Relaxed point defects in RuB (P-6m2)

Each is one defect in a periodic cell, named by the atoms that it adds and removes. Nearby atoms may have rearranged, and its site needn't be the most stable one. Unless it was free, the lattice is the bulk crystal's, which may come from another functional.

Fe in place of one Ru atom (B32FeRu31), relaxed in PBEsol:
64
Lattice="-7.1001 -2.4595 5.6787 1.42 -7.3786 5.6787 7.1001 2.4595 5.6787" pbc="T T T"
Fe 0.001 0 0
B -1.38 -0.799 1.389
Ru -1.418 -2.455 2.836
Ru 1.416 -2.454 2.835
Ru 0 0 2.819
Ru 2.834 0.001 2.835
B 0.001 -3.285 4.256
B -1.422 -0.824 4.257
B 1.423 -0.821 4.257
Ru -2.841 -4.918 5.679
Ru 0.008 -4.934 5.679
Ru -4.277 -2.457 5.679
Ru -1.421 -2.462 5.679
Ru 1.417 -2.461 5.679
Ru 4.259 -2.459 5.679
Ru 0.001 0 5.679
Ru 2.84 0.003 5.679
B 1.422 -5.784 7.067
B -4.263 -5.736 7.099
B -1.418 -5.74 7.097
B -5.719 -3.257 7.067
B -2.845 -3.278 7.099
B 0.001 -3.285 7.101
B 2.835 -3.282 7.099
B -1.422 -0.824 7.1
B 1.423 -0.821 7.101
B 4.26 -0.814 7.099
Ru -4.263 -7.382 8.522
Ru -1.413 -7.38 8.514
Ru -2.842 -4.918 8.518
Ru 0.005 -4.925 8.514
Ru 2.837 -4.923 8.514
Ru -1.418 -2.455 8.522
Ru 1.416 -2.454 8.522
Ru 4.259 -2.459 8.518
Ru 0 0 8.538
Ru 2.834 0.001 8.522
B -2.84 -8.197 9.938
B -4.265 -5.741 9.937
B -1.42 -5.739 9.935
B 1.422 -5.735 9.936
B 4.266 -5.737 9.935
B -2.84 -3.274 9.937
B -0.001 -3.28 9.938
B 2.837 -3.276 9.937
B 5.682 -3.281 9.939
B 4.255 -0.819 9.937
B -1.38 -0.799 9.969
B 1.381 -0.797 9.969
Ru -4.266 -7.392 11.357
Ru -1.419 -7.38 11.357
Ru 0.002 -4.919 11.357
Ru 2.842 -4.917 11.357
Ru 5.697 -4.918 11.357
Ru -1.412 -2.448 11.357
Ru 1.41 -2.446 11.357
B -2.84 -8.197 12.777
B -1.42 -5.739 12.78
B 1.422 -5.735 12.779
B 4.266 -5.737 12.78
B -0.001 -3.28 12.777
Ru -1.413 -7.38 14.201
Ru 0.005 -4.925 14.201
B 1.422 -5.784 15.647

Fe in place of one B atom (B31FeRu32, net moment 3.7 μB), relaxed in PBEsol:
64
Lattice="-7.1001 -2.4595 5.6787 1.42 -7.3786 5.6787 7.1001 2.4595 5.6787" pbc="T T T"
B -1.414 -0.822 1.421
Ru 2.84 0.004 2.845
Ru 0.01 -0.115 2.91
B -0.005 -3.248 4.238
B -2.841 -3.274 4.259
B -1.436 -0.828 4.285
B 1.453 -0.84 4.291
Ru -0.104 -4.854 5.613
Ru -2.852 -4.913 5.684
Ru -4.26 -2.455 5.676
Ru 1.424 -2.469 5.682
Ru -1.427 -2.445 5.683
Ru 4.262 -2.446 5.682
Ru 0.01 0 5.685
Ru 2.852 -0.002 5.689
Ru 5.674 -0.002 5.682
B -1.432 -5.732 7.1
Fe 1.42 -5.735 7.1
B -5.668 -3.287 7.1
B -2.851 -3.268 7.1
B -0.009 -3.266 7.1
B 2.85 -3.277 7.1
B -1.401 -0.802 7.099
B 1.418 -0.823 7.1
B 4.27 -0.821 7.1
Ru -4.251 -7.381 8.515
Ru -1.406 -7.371 8.517
Ru -5.674 -4.927 8.516
Ru -2.852 -4.913 8.516
Ru 1.424 -2.469 8.517
Ru -1.427 -2.445 8.516
Ru 4.262 -2.446 8.518
Ru 0.01 0 8.514
Ru 2.852 -0.002 8.51
Ru 5.674 -0.002 8.518
Ru -0.105 -4.854 8.587
Ru 2.949 -4.863 8.589
B -2.802 -8.211 9.91
B -4.256 -5.714 9.915
B 1.424 -5.736 9.895
B -2.841 -3.274 9.94
B 5.654 -3.284 9.917
B -1.436 -0.828 9.915
B 1.453 -0.84 9.909
B -5.676 -8.196 9.983
B 4.298 -5.751 9.969
B -1.447 -5.744 9.962
B 2.844 -3.254 9.964
B -0.005 -3.248 9.962
Ru -4.151 -7.323 11.29
Ru 0.01 -0.115 11.29
Ru -1.406 -7.373 11.362
Ru 0.006 -4.918 11.362
Ru 2.849 -4.921 11.364
Ru 5.694 -4.911 11.361
Ru 1.426 -2.467 11.362
B -2.824 -8.199 12.779
B -1.407 -5.724 12.779
B 1.429 -5.739 12.778
B 4.265 -5.73 12.778
B -0.002 -3.292 12.779
B 2.838 -3.298 12.778
Ru -1.406 -7.373 14.195
Ru 0.006 -4.918 14.195
